Relaxed structures from a DFT study of Si on As's site at the As core of the 90° Shockley partial in GaAs (F-43m)

They can include metastable forms and reference structures, such as a clean host or a free molecule. Learned potentials proposed many of the starting structures, and made any amorphous part.

The defect in the dipole's cell (As287Ga288Si, net moment 1 μB), relaxed in r2SCAN:
576
Lattice="19.6274 -19.6999 0.0151 21.968 19.6999 -0.0305 0 0 16.0337" pbc="T T T"
Ga 22.718 -15.992 0.008
As 15.675 -13.536 0.008
As 22.621 -13.537 0.006
Ga 17.994 -12.712 0.01
As 10.981 -10.252 0.02
As 17.967 -10.251 0.007
Ga 20.286 -9.434 0.005
As 20.324 -6.975 0.006
As 27.207 -6.988 0.001
Ga 22.642 -6.151 0.003
Ga 29.511 -6.187 0.021
Ga 8.598 -6.12 0.015
Ga 15.703 -6.141 0.001
As 36.22 -3.788 -0.011
As 8.506 -3.66 0.016
As 22.765 -3.692 0.001
As 29.594 -3.74 0.016
Ga 3.81 -2.868 0.011
Ga 18.19 -2.869 0.002
Ga 25.087 -2.863 -0.005
As 18.529 -0.424 0.001
Ga 1.107 0.418 0.013
As 35.433 2.811 0
As 21.144 2.872 -0.004
As 14.356 3.001 -0.007
Ga 23.478 3.707 -0.006
Ga 37.738 3.702 -0.015
Ga 16.643 3.752 -0.001
As 30.6 6.111 0.028
As 16.711 6.186 0.006
As 23.585 6.163 -0.003
Ga 19.006 6.993 -0.002
Ga 25.917 6.975 0.001
Ga 32.938 6.956 -0.002
As 12.134 9.413 -0.011
As 19.024 9.438 0.003
As 25.949 9.437 -0.003
Ga 14.431 10.211 0.028
Ga 21.321 10.266 -0.006
Ga 28.275 10.261 0.009
As 21.28 12.72 -0.01
As 28.248 12.727 -0.008
Ga 16.683 13.474 -0.009
Ga 23.583 13.543 -0.014
As 23.473 15.999 -0.024
Ga 18.841 16.799 -0.023
As 3.456 -0.415 0.068
Ga 7.9 0.414 0.063
Ga 30.602 3.624 0.076
As 14.402 12.646 0.071
Ga 31.89 -2.91 0.21
Ga 13.894 0.619 0.258
Si 32.472 -0.627 0.753
Ga 11.634 0.614 1.316
As 34.701 -0.614 1.739
Ga 12.177 -6.056 1.944
As 12.239 -3.57 1.856
Ga 24.331 0.424 1.932
As 10.968 2.934 1.898
Ga 8.701 7.015 1.947
As 16.976 -16.82 2.006
Ga 19.278 -15.986 2.012
As 19.166 -13.533 2.01
As 26.043 -13.503 1.989
Ga 14.464 -12.748 2.013
Ga 21.47 -12.713 2.008
As 14.465 -10.263 2.008
As 21.438 -10.259 2.006
As 28.306 -10.257 1.99
Ga 30.616 -9.502 2.003
Ga 9.817 -9.393 2.028
Ga 16.799 -9.435 2.013
Ga 23.74 -9.431 2.006
As 30.607 -7.08 2.009
As 16.84 -6.965 2.018
As 23.77 -6.98 2.005
As 9.829 -6.899 2.015
Ga 19.178 -6.153 2.012
Ga 26.076 -6.171 2
As 5.024 -3.671 2.024
As 19.306 -3.692 2.017
As 26.172 -3.717 1.998
Ga 35.095 -3.02 2.012
Ga 21.645 -2.859 2.002
Ga 28.477 -2.923 2
Ga 14.68 -2.816 1.981
As 28.791 -0.47 1.96
As 21.971 -0.411 1.984
Ga 17.494 0.42 2.027
Ga 39.268 0.425 1.967
As 4.235 2.874 1.998
As 17.717 2.873 2.004
As 24.641 2.872 1.987
Ga 34.129 3.561 2.002
Ga 20.024 3.701 2.003
Ga 27.018 3.666 1.994
Ga 6.488 3.759 1.96
Ga 13.213 3.823 1.973
As 27.091 6.138 1.999
As 34.099 6.069 1.991
As 13.27 6.24 2.003
As 20.13 6.155 2.003
Ga 29.439 6.945 2.039
Ga 15.576 6.987 2.011
Ga 22.439 6.987 2.002
As 15.581 9.42 2.027
As 22.473 9.445 2
As 29.462 9.434 2.013
Ga 17.871 10.244 2.008
Ga 24.788 10.27 2
As 17.83 12.689 2.005
As 24.761 12.732 1.994
Ga 20.114 13.526 1.995
Ga 27.079 13.567 1.999
As 20.003 15.978 1.982
Ga 22.282 16.815 1.978
As 21.964 19.273 1.979
Ga 32.891 -6.289 2.119
Ga 7.344 -2.8 2.061
As 15.196 -0.401 2.063
Ga 4.641 0.428 2.06
As 31.696 2.762 2.13
As 32.845 -3.871 2.225
As 7.029 -0.344 2.2
Ga 31.086 0.333 2.405
As 11.757 -0.364 3.651
Ga 35.686 0.393 3.837
Ga 11.181 -2.758 3.915
As 38.08 -0.429 3.918
Ga 27.644 0.402 3.904
Ga 9.857 3.808 3.929
As 9.846 6.236 3.945
As 20.435 -16.823 4.014
Ga 22.724 -15.99 4.017
As 15.672 -13.546 4.012
As 22.615 -13.541 4.013
Ga 17.993 -12.72 4.012
Ga 24.906 -12.718 4.007
As 10.981 -10.263 4.025
As 17.969 -10.26 4.012
As 24.865 -10.273 4.008
Ga 27.16 -9.474 3.998
Ga 13.303 -9.391 4.004
Ga 20.288 -9.441 4.011
As 20.327 -6.983 4.01
As 27.159 -7.043 4.005
As 13.324 -6.9 3.983
Ga 29.469 -6.326 4.01
Ga 22.641 -6.154 4.007
Ga 15.681 -6.112 4.02
Ga 8.672 -6.01 4.026
As 29.46 -3.913 3.997
As 36.236 -3.77 4.028
As 22.761 -3.699 4.004
As 15.778 -3.644 4.03
As 8.696 -3.499 4.029
Ga 3.784 -2.88 4.016
Ga 18.161 -2.851 4.017
Ga 25.078 -2.876 3.997
As 3.448 -0.423 4.015
As 25.342 -0.423 3.977
Ga 1.125 0.423 3.992
Ga 20.871 0.422 4.019
As 28.151 2.827 4.024
As 35.41 2.845 3.983
As 14.289 2.877 3.96
As 21.156 2.872 4.003
As 7.573 2.997 3.987
Ga 16.586 3.69 4.003
Ga 23.491 3.702 3.994
Ga 37.742 3.693 3.972
As 16.683 6.142 4.013
As 23.598 6.164 4
Ga 32.939 6.94 4.003
Ga 12.137 7.021 4.005
Ga 18.984 6.964 4.006
Ga 25.93 6.986 4
As 12.129 9.445 4.011
As 19.012 9.415 4.007
As 25.971 9.457 4
Ga 14.441 10.197 4.04
Ga 21.31 10.252 4.004
Ga 28.301 10.3 4.009
As 21.272 12.707 3.999
As 28.306 12.785 3.998
Ga 16.688 13.484 4.019
Ga 23.573 13.532 3.995
As 23.456 15.987 3.985
Ga 18.848 16.82 3.98
As 18.516 -0.407 4.07
Ga 14.058 0.41 4.053
Ga 30.575 3.608 4.119
As 30.595 6.099 4.072
As 14.423 12.621 4.079
Ga 31.674 -3.038 4.232
Ga 8.06 0.61 4.274
As 31.14 -0.635 4.758
Ga 10.315 0.607 5.338
As 28.845 -0.623 5.767
As 34.78 -0.48 5.91
Ga 39.251 0.418 5.922
As 10.942 2.928 5.91
As 16.956 -16.826 6.011
Ga 19.265 -15.996 6.017
As 19.158 -13.54 6.02
As 26.043 -13.501 6.024
Ga 14.504 -12.706 6.016
Ga 21.464 -12.721 6.019
As 21.43 -10.266 6.018
As 28.309 -10.257 6.003
As 14.483 -10.236 6.005
Ga 30.611 -9.478 6.031
Ga 9.818 -9.398 6.028
Ga 16.814 -9.426 6.014
Ga 23.731 -9.442 6.01
As 30.604 -7.051 6.038
As 16.853 -6.965 6.01
As 23.755 -6.994 6.014
As 9.828 -6.904 6.027
Ga 19.187 -6.153 6.013
Ga 26.061 -6.202 6.011
Ga 12.174 -6.058 6.007
As 26.128 -3.757 6.012
As 5 -3.698 6.013
As 19.315 -3.696 6.009
As 12.228 -3.567 6.004
Ga 28.428 -3.027 5.985
Ga 21.653 -2.865 6.01
Ga 35.077 -2.944 6.013
Ga 7.31 -2.821 6.013
As 21.98 -0.417 6.018
Ga 4.476 0.426 6.046
Ga 24.303 0.437 6
As 4.231 2.883 6.009
As 17.698 2.866 6.011
As 24.622 2.882 6.009
Ga 13.234 3.722 5.972
Ga 20.018 3.689 6.005
Ga 26.982 3.696 5.999
Ga 34.235 3.679 6.027
Ga 6.496 3.762 6.017
As 20.125 6.148 6.009
As 34.153 6.146 6.006
As 13.258 6.167 5.993
As 27.079 6.159 6.013
Ga 8.707 7.007 5.965
Ga 15.557 6.962 6.019
Ga 22.438 6.976 6.004
Ga 29.423 6.972 6.046
As 15.576 9.401 6.04
As 22.471 9.435 6.006
As 29.456 9.451 6.022
Ga 17.87 10.222 6.012
Ga 24.786 10.256 6.004
As 17.84 12.666 6.01
As 24.752 12.717 5.998
Ga 20.117 13.529 6.001
Ga 27.068 13.545 5.995
As 20.007 15.986 5.987
Ga 22.287 16.824 5.989
As 21.979 19.285 5.964
Ga 32.901 -6.286 6.092
Ga 14.64 -2.787 6.056
As 6.765 -0.406 6.095
Ga 17.33 0.423 6.069
As 31.908 2.817 6.143
As 32.864 -3.855 6.17
As 14.933 -0.336 6.196
Ga 32.545 0.427 6.447
As 10.193 -0.392 7.655
Ga 10.822 -2.785 7.915
As 25.504 -0.421 7.942
Ga 27.904 0.413 7.9
Ga 35.927 0.385 7.871
Ga 9.871 3.778 7.929
As 20.43 -16.824 8.023
Ga 22.719 -15.992 8.025
As 15.677 -13.533 8.025
As 22.621 -13.536 8.023
Ga 17.997 -12.711 8.026
Ga 24.903 -12.676 8.016
As 10.98 -10.256 8.036
As 17.968 -10.25 8.024
As 24.879 -10.234 8.017
Ga 13.313 -9.419 8.014
Ga 20.287 -9.433 8.022
Ga 27.183 -9.434 8.007
As 20.324 -6.974 8.023
As 27.204 -6.988 8.017
As 13.354 -6.944 7.991
Ga 22.642 -6.151 8.02
Ga 29.509 -6.197 8.036
Ga 8.598 -6.12 8.032
Ga 15.703 -6.142 8.017
As 36.226 -3.795 8.003
As 8.506 -3.66 8.033
As 15.829 -3.685 8.014
As 22.764 -3.692 8.019
As 29.564 -3.741 8.03
Ga 3.811 -2.867 8.028
Ga 18.19 -2.87 8.019
Ga 25.086 -2.863 8.012
As 18.528 -0.425 8.019
As 38.228 -0.438 7.96
Ga 1.109 0.419 8.03
Ga 20.853 0.424 8.003
As 35.443 2.822 8.015
As 7.626 2.887 7.999
As 21.143 2.872 8.013
As 28.187 2.855 7.982
As 14.356 3 8.01
Ga 23.477 3.708 8.01
Ga 37.752 3.707 8.001
Ga 16.644 3.751 8.015
As 30.602 6.102 8.044
As 9.84 6.208 7.964
As 16.711 6.184 8.023
As 23.584 6.163 8.014
Ga 12.139 6.985 7.995
Ga 19.007 6.992 8.015
Ga 25.915 6.975 8.018
Ga 32.939 6.952 8.013
As 12.133 9.413 8.005
As 19.025 9.437 8.02
As 25.949 9.438 8.014
Ga 14.431 10.209 8.044
Ga 21.322 10.265 8.01
Ga 28.274 10.262 8.025
As 21.282 12.719 8.006
As 28.247 12.728 8.009
Ga 16.688 13.466 8.007
Ga 23.584 13.543 8.003
As 23.475 15.999 7.993
Ga 18.847 16.797 7.994
As 3.457 -0.415 8.086
Ga 7.901 0.414 8.079
Ga 30.593 3.613 8.096
As 14.403 12.646 8.086
Ga 31.878 -3.015 8.234
Ga 13.894 0.618 8.274
As 32.433 -0.624 8.742
Ga 11.634 0.614 9.333
As 34.728 -0.618 9.754
As 12.238 -3.571 9.873
As 10.968 2.934 9.915
As 16.98 -16.817 10.025
Ga 19.282 -15.984 10.029
As 19.168 -13.532 10.027
As 26.044 -13.502 10.006
Ga 14.468 -12.748 10.031
Ga 21.472 -12.712 10.025
As 14.465 -10.263 10.025
As 21.439 -10.258 10.023
As 28.307 -10.255 10.007
Ga 30.617 -9.503 10.02
Ga 9.817 -9.394 10.044
Ga 16.799 -9.435 10.03
Ga 23.741 -9.431 10.024
As 30.607 -7.078 10.027
As 16.84 -6.965 10.035
As 23.771 -6.979 10.023
As 9.829 -6.9 10.032
Ga 19.178 -6.153 10.029
Ga 26.077 -6.172 10.02
Ga 12.177 -6.056 9.961
As 5.024 -3.67 10.041
As 19.306 -3.692 10.034
As 26.17 -3.716 10.016
Ga 35.105 -3.038 10.025
Ga 21.645 -2.859 10.02
Ga 28.477 -2.931 10.035
Ga 14.679 -2.816 9.998
As 28.796 -0.475 9.969
As 21.971 -0.41 10.002
Ga 17.493 0.42 10.045
Ga 24.329 0.426 9.951
Ga 39.272 0.429 9.984
As 4.236 2.875 10.014
As 17.717 2.873 10.021
As 24.639 2.873 10.004
Ga 34.152 3.565 10.024
Ga 20.024 3.701 10.02
Ga 27.015 3.667 10.015
Ga 6.488 3.76 9.977
Ga 13.213 3.823 9.989
As 27.09 6.139 10.016
As 34.1 6.07 10.01
As 13.27 6.239 10.02
As 20.13 6.155 10.02
Ga 8.702 7.015 9.964
Ga 15.577 6.985 10.027
Ga 22.439 6.987 10.019
As 15.582 9.418 10.042
As 22.473 9.445 10.017
As 29.462 9.433 10.028
Ga 17.872 10.242 10.024
Ga 24.788 10.27 10.017
As 17.832 12.688 10.023
As 24.762 12.732 10.011
Ga 20.116 13.524 10.012
Ga 27.079 13.567 10.016
As 20.005 15.977 9.999
Ga 22.284 16.815 9.995
As 21.965 19.273 9.996
Ga 32.893 -6.296 10.135
Ga 7.344 -2.799 10.078
As 15.195 -0.401 10.08
Ga 4.643 0.429 10.077
Ga 29.438 6.945 10.053
As 7.03 -0.344 10.217
As 31.707 2.769 10.152
As 32.851 -3.867 10.263
Ga 31.044 0.387 10.491
As 11.756 -0.364 11.668
Ga 11.181 -2.759 11.931
As 38.079 -0.431 11.927
Ga 27.654 0.401 11.927
Ga 35.686 0.403 11.909
Ga 9.857 3.808 11.946
As 20.436 -16.823 12.032
Ga 22.725 -15.989 12.034
As 15.673 -13.545 12.031
As 22.616 -13.54 12.03
Ga 17.994 -12.719 12.03
Ga 24.906 -12.717 12.024
As 10.982 -10.263 12.041
As 17.97 -10.259 12.029
As 24.866 -10.272 12.025
Ga 27.162 -9.473 12.016
Ga 13.304 -9.391 12.021
Ga 20.289 -9.44 12.028
As 20.328 -6.982 12.027
As 27.162 -7.04 12.024
As 13.324 -6.9 12
Ga 29.473 -6.325 12.032
Ga 22.642 -6.153 12.025
Ga 15.681 -6.112 12.037
Ga 8.672 -6.01 12.042
As 29.468 -3.911 12.024
As 22.763 -3.697 12.021
As 15.777 -3.644 12.047
As 8.697 -3.499 12.045
Ga 3.785 -2.88 12.033
Ga 18.161 -2.851 12.034
Ga 25.081 -2.875 12.019
As 3.449 -0.423 12.031
As 25.35 -0.422 11.991
Ga 1.127 0.424 12.008
Ga 20.87 0.423 12.037
As 28.154 2.829 12.04
As 14.288 2.877 11.977
As 21.155 2.873 12.02
As 35.412 2.85 12.012
As 7.573 2.997 12.004
Ga 16.586 3.69 12.02
Ga 23.491 3.703 12.013
Ga 37.746 3.695 11.992
As 16.683 6.142 12.03
As 9.846 6.236 11.962
As 23.598 6.165 12.017
Ga 32.94 6.941 12.024
Ga 12.138 7.021 12.022
Ga 18.984 6.964 12.023
Ga 25.93 6.986 12.018
As 12.129 9.445 12.028
As 19.012 9.415 12.024
As 25.971 9.457 12.016
Ga 21.31 10.251 12.021
Ga 28.301 10.299 12.024
As 21.272 12.707 12.016
As 28.306 12.785 12.014
Ga 16.688 13.484 12.035
Ga 23.573 13.532 12.012
As 23.456 15.987 12.002
Ga 18.848 16.817 11.996
As 36.234 -3.768 12.05
As 18.516 -0.407 12.087
Ga 14.058 0.41 12.07
As 30.594 6.104 12.083
Ga 14.441 10.196 12.054
As 14.423 12.621 12.096
Ga 30.578 3.617 12.15
Ga 31.679 -3.03 12.279
Ga 8.06 0.61 12.291
As 31.18 -0.619 12.814
Ga 10.315 0.607 13.356
As 28.861 -0.625 13.782
As 34.746 -0.482 13.939
Ga 39.25 0.418 13.941
As 10.943 2.928 13.927
As 16.955 -16.826 14.031
Ga 19.264 -15.996 14.035
As 19.157 -13.541 14.037
As 26.043 -13.501 14.041
Ga 14.502 -12.705 14.035
Ga 21.464 -12.721 14.036
As 21.43 -10.266 14.035
As 28.308 -10.258 14.02
As 14.484 -10.235 14.022
Ga 30.61 -9.479 14.048
Ga 9.818 -9.397 14.045
Ga 16.814 -9.425 14.031
Ga 23.732 -9.441 14.028
As 16.854 -6.964 14.027
As 23.757 -6.993 14.031
As 9.828 -6.904 14.044
Ga 19.188 -6.152 14.03
Ga 26.063 -6.2 14.031
Ga 12.174 -6.057 14.024
As 26.134 -3.755 14.03
As 5 -3.699 14.03
As 19.316 -3.696 14.026
As 12.228 -3.566 14.021
Ga 28.439 -3.03 14.02
Ga 21.653 -2.864 14.027
Ga 35.066 -2.937 14.033
Ga 7.31 -2.821 14.03
As 21.983 -0.417 14.033
Ga 24.307 0.437 14.016
As 4.231 2.883 14.026
As 17.698 2.867 14.029
As 24.623 2.882 14.025
Ga 13.234 3.722 13.989
Ga 20.018 3.69 14.022
Ga 26.984 3.694 14.021
Ga 6.496 3.761 14.034
As 20.125 6.148 14.026
As 34.152 6.148 14.027
As 13.258 6.168 14.01
As 27.08 6.158 14.029
Ga 8.707 7.007 13.983
Ga 15.557 6.964 14.036
Ga 22.438 6.977 14.021
As 22.471 9.435 14.023
As 29.456 9.452 14.037
Ga 17.869 10.225 14.029
Ga 24.786 10.256 14.021
As 17.837 12.669 14.028
As 24.752 12.717 14.015
Ga 20.115 13.53 14.018
Ga 27.068 13.545 14.012
As 20.005 15.986 14.005
Ga 22.285 16.824 14.004
As 21.979 19.285 13.976
As 30.605 -7.054 14.058
Ga 32.9 -6.285 14.108
Ga 14.64 -2.786 14.073
As 6.765 -0.406 14.112
Ga 4.476 0.426 14.063
Ga 17.329 0.424 14.087
Ga 34.221 3.68 14.053
Ga 29.424 6.974 14.064
As 15.575 9.403 14.057
As 32.861 -3.866 14.205
As 14.932 -0.336 14.213
As 31.897 2.822 14.152
Ga 32.513 0.436 14.602
As 10.193 -0.392 15.673
Ga 10.822 -2.784 15.932
Ga 27.911 0.412 15.92
Ga 35.919 0.364 15.899
Ga 9.871 3.777 15.946
As 20.429 -16.824 16.04
Ga 24.903 -12.676 16.033
As 24.879 -10.234 16.034
Ga 13.313 -9.417 16.031
Ga 27.183 -9.432 16.024
As 13.354 -6.942 16.007
As 15.829 -3.684 16.03
As 25.508 -0.421 15.956
As 38.228 -0.438 15.973
Ga 20.854 0.424 16.019
As 7.626 2.886 16.016
As 28.193 2.856 15.999
As 9.84 6.208 15.981
Ga 12.139 6.985 16.012
